Relaxed surfaces of BiBO3 (P21/c)

Miller indices refer to the conventional cell with roughly a = 6.6 Å, b = 5.0 Å, c = 8.3 Å, beta = 108.9°. A slab's termination, or an adsorbate's site, needn't be the most stable one. Unless it was free, the lattice is the bulk crystal's, which may come from another functional.

A (010) slab (12 B, 12 Bi and 36 O atoms), relaxed in r2SCAN+rVV10:
60
Lattice="6.5608 0 0 -2.7515 7.7762 0 0 0 29.3231" pbc="T T F"
O 4.103 1.339 7.454
O 1.806 3.357 7.829
Bi 2.062 1.259 8.336
Bi -0.321 4.75 8.528
B 4.793 1.02 8.574
B 2.487 4.263 8.62
O 6.078 0.753 8.851
O 1.734 5.392 8.937
O 3.744 4.072 9.144
O -0.917 6.486 9.606
O 3.896 0.896 9.733
O -0.289 3.605 10.294
O 1.821 2.404 10.354
Bi 2.577 6.904 10.716
B -0.639 6.749 10.941
B 0.705 2.923 10.968
Bi 3.888 2.89 11.059
O 0.526 6.382 11.546
O -1.669 7.314 11.67
O 2.932 4.758 11.951
O 0.538 2.77 12.314
O 5.289 0.444 12.58
O 3.098 1.348 12.769
B 2.961 4.684 13.329
Bi 1.066 0.895 13.408
B 4.26 0.892 13.359
Bi -0.097 4.921 13.474
O 4.016 4.052 13.943
O 1.96 5.263 14.081
O -0.642 6.761 14.602
O 4.452 1.015 14.721
O 1.849 2.513 15.242
O -0.207 3.724 15.38
Bi 3.906 2.856 15.849
Bi 2.743 6.882 15.915
B 0.848 3.092 15.994
B -0.451 6.884 15.965
O 0.712 6.429 16.554
O -1.48 7.332 16.743
O 3.272 5.007 17.009
O 0.878 3.018 17.372
O 5.479 0.462 17.653
O 3.283 1.394 17.777
Bi -0.078 4.886 18.264
B 4.448 1.028 18.382
B 3.104 4.853 18.355
Bi 1.232 0.872 18.608
O 4.098 4.171 19.03
O 1.988 5.372 18.97
O -0.086 6.88 19.59
O 4.726 1.29 19.717
O 0.066 3.705 20.179
O 2.075 2.384 20.386
O -2.269 7.023 20.472
B 1.323 3.513 20.703
B -0.984 6.756 20.749
Bi 4.131 3.026 20.795
Bi 1.747 6.517 20.987
O 2.003 4.419 21.494
O -0.294 6.437 21.869

A (010) slab (12 B, 12 Bi and 36 O atoms), relaxed in r2SCAN+rVV10:
60
Lattice="6.5608 0 0 -2.7515 7.7762 0 0 0 29.5592" pbc="T T F"
Bi -0.468 4.875 7.323
O 1.728 4.947 7.455
O 3.914 4.053 8.024
B 2.556 4.086 8.065
O -0.884 6.592 8.356
O 4.607 1.093 8.834
O 2.071 3.086 8.988
O -0.238 3.671 9.041
B 0.866 3.154 9.678
B -0.598 6.891 9.683
Bi 2.591 7.015 9.656
Bi 4.277 2.781 9.921
O 0.53 6.433 10.308
O -1.579 7.584 10.353
O 3.146 5.05 10.908
O 0.725 2.754 10.955
O 5.404 0.245 11.61
O 3.269 1.311 11.631
Bi 1.217 0.951 12.215
B 3.032 4.846 12.235
B 4.365 0.819 12.302
Bi -0.088 4.929 12.308
O 4.072 4.239 12.937
O 1.927 5.273 12.973
O -0.622 6.766 13.395
O 4.507 1.006 13.655
O 1.96 2.556 14.105
O -0.154 3.66 14.132
Bi 4.007 2.954 14.734
B 0.882 3.051 14.787
Bi 2.631 6.842 14.825
B -0.494 6.939 14.772
O -1.53 7.548 15.427
O 0.585 6.444 15.454
O 3.131 4.894 15.904
O 0.754 2.878 16.164
O 5.448 0.351 16.623
O 3.302 1.385 16.586
Bi 1.288 1.041 17.252
B 4.408 0.958 17.325
B 2.989 4.707 17.257
Bi -0.158 4.839 17.344
O 4.029 4.133 17.949
O 1.894 5.199 17.928
O -0.651 6.642 18.605
O 4.522 1.162 18.651
O -0.203 3.696 19.206
O 1.906 2.545 19.251
Bi 2.901 6.669 19.639
B 0.778 3.003 19.877
Bi 3.967 3.127 19.903
B -0.509 7.042 19.882
O -1.613 7.559 20.518
O 0.695 6.974 20.571
O 3.232 4.981 20.725
O 0.492 2.704 21.203
B 3.932 0.198 21.494
O 5.289 0.165 21.535
O 3.104 1.059 22.104
Bi 0.908 0.987 22.236

A (010) slab (16 B, 16 Bi and 48 O atoms), relaxed in r2SCAN+rVV10 with the first 26 atoms held:
80
Lattice="6.5608 0 0 -2.7515 7.7762 0 0 0 34.3497" pbc="T T F"
O 4.01 4.162 14.061
O 1.884 5.232 14.076
O -0.673 6.707 14.553
O 4.483 1.069 14.77
O 1.925 2.544 15.247
O -0.2 3.614 15.262
Bi 3.958 2.921 15.871
B 0.832 3.01 15.928
B -0.544 6.898 15.909
Bi 2.582 6.809 15.965
O 0.549 6.432 16.59
O -1.576 7.502 16.575
O 3.107 4.957 17.067
O 0.702 2.819 17.283
O 5.385 0.274 17.775
O 3.26 1.344 17.76
B 4.353 0.878 18.441
Bi 1.227 0.967 18.385
B 2.978 4.766 18.422
Bi -0.148 4.855 18.478
O 4.01 4.162 19.088
O 1.884 5.232 19.103
O -0.673 6.707 19.58
O 4.483 1.069 19.797
O 1.925 2.544 20.273
O -0.2 3.614 20.288
O 4.149 1.363 7.479
O 1.847 3.375 7.835
Bi 2.102 1.275 8.344
Bi -0.282 4.767 8.527
B 4.844 1.039 8.594
B 2.523 4.28 8.633
O 6.13 0.779 8.865
O 1.77 5.407 8.951
O 3.778 4.089 9.162
O -0.881 6.505 9.599
O 3.949 0.904 9.756
O -0.251 3.607 10.281
O 1.868 2.416 10.352
Bi 2.599 6.914 10.749
B -0.606 6.775 10.934
B 0.736 2.916 10.957
Bi 3.924 2.897 11.066
O 0.552 6.395 11.544
O -1.63 7.357 11.656
O 2.976 4.759 11.998
O 0.551 2.744 12.294
O 5.324 0.404 12.653
O 3.153 1.373 12.793
Bi 1.106 0.89 13.425
B 4.301 0.91 13.408
B 2.943 4.705 13.377
Bi -0.14 4.873 13.421
Bi 3.95 2.903 20.929
B -0.492 6.866 20.942
Bi 2.704 6.886 20.924
B 0.867 3.072 20.973
O 0.656 6.403 21.557
O -1.515 7.372 21.697
O 3.259 5.032 22.055
O 0.833 3.017 22.352
O 5.439 0.419 22.694
O 3.257 1.381 22.805
Bi -0.114 4.88 23.283
B 4.415 1.002 23.415
B 3.073 4.86 23.393
Bi 1.21 0.862 23.601
O 1.941 5.361 23.998
O 4.06 4.169 24.069
O -0.139 6.872 24.594
O 4.69 1.272 24.75
O 0.031 3.688 25.188
O 2.04 2.369 25.399
O -2.321 6.997 25.485
B 1.286 3.497 25.717
Bi 4.091 3.009 25.822
B -1.035 6.738 25.756
Bi 1.707 6.502 26.006
O 1.962 4.401 26.515
O -0.34 6.413 26.871

A (010) slab (16 B, 16 Bi and 48 O atoms), relaxed in r2SCAN+rVV10 with the first 28 atoms held:
80
Lattice="6.5608 0 0 -2.7515 7.7762 0 0 0 34.5858" pbc="T T F"
O 1.925 2.544 14.108
O -0.2 3.614 14.123
Bi 3.958 2.921 14.733
B 0.832 3.01 14.789
Bi 2.582 6.809 14.826
B -0.544 6.898 14.77
O -1.576 7.502 15.436
O 0.549 6.432 15.451
O 3.107 4.957 15.928
O 0.702 2.819 16.145
O 5.385 0.274 16.637
O 3.26 1.344 16.621
Bi 1.227 0.967 17.246
B 4.353 0.878 17.303
B 2.978 4.766 17.283
Bi -0.148 4.855 17.34
O 4.01 4.162 17.949
O 1.884 5.232 17.964
O -0.673 6.707 18.441
O 4.483 1.069 18.658
O 1.925 2.544 19.135
O -0.2 3.614 19.15
Bi 3.958 2.921 19.759
B 0.832 3.01 19.816
B -0.544 6.898 19.797
Bi 2.582 6.809 19.853
O 0.549 6.432 20.478
O -1.576 7.502 20.463
Bi -0.514 4.858 7.325
O 1.681 4.928 7.459
O 3.867 4.032 8.025
B 2.51 4.066 8.067
O -0.935 6.569 8.364
O 4.564 1.068 8.839
O 2.025 3.065 8.99
O -0.283 3.647 9.038
B 0.819 3.128 9.676
B -0.648 6.867 9.69
Bi 2.542 6.991 9.668
Bi 4.234 2.759 9.919
O 0.48 6.409 10.314
O -1.63 7.559 10.361
O 3.101 5.025 10.918
O 0.673 2.721 10.951
O 5.353 0.227 11.622
O 3.217 1.289 11.624
Bi 1.169 0.928 12.219
B 2.985 4.815 12.243
B 4.315 0.815 12.303
Bi -0.137 4.887 12.312
O 4.027 4.207 12.943
O 1.878 5.235 12.982
O -0.675 6.727 13.397
O 4.46 1.027 13.651
O 3.084 4.915 20.934
O 0.7 2.838 21.189
O 5.403 0.319 21.643
O 3.254 1.347 21.604
B 4.361 0.927 22.343
Bi 1.239 0.999 22.274
B 2.939 4.703 22.283
Bi -0.207 4.816 22.367
O 3.977 4.115 22.963
O 1.841 5.177 22.962
O -0.703 6.61 23.635
O 4.477 1.137 23.667
O -0.254 3.671 24.225
O 1.856 2.521 24.272
Bi 2.858 6.648 24.667
B 0.728 2.979 24.896
Bi 3.918 3.103 24.918
B -0.557 7.016 24.91
O -1.659 7.535 25.548
O 0.649 6.953 25.596
O 3.188 4.956 25.747
O 0.44 2.681 26.222
B 3.885 0.178 26.519
O 5.242 0.144 26.561
O 3.057 1.04 27.127
Bi 0.861 0.97 27.261
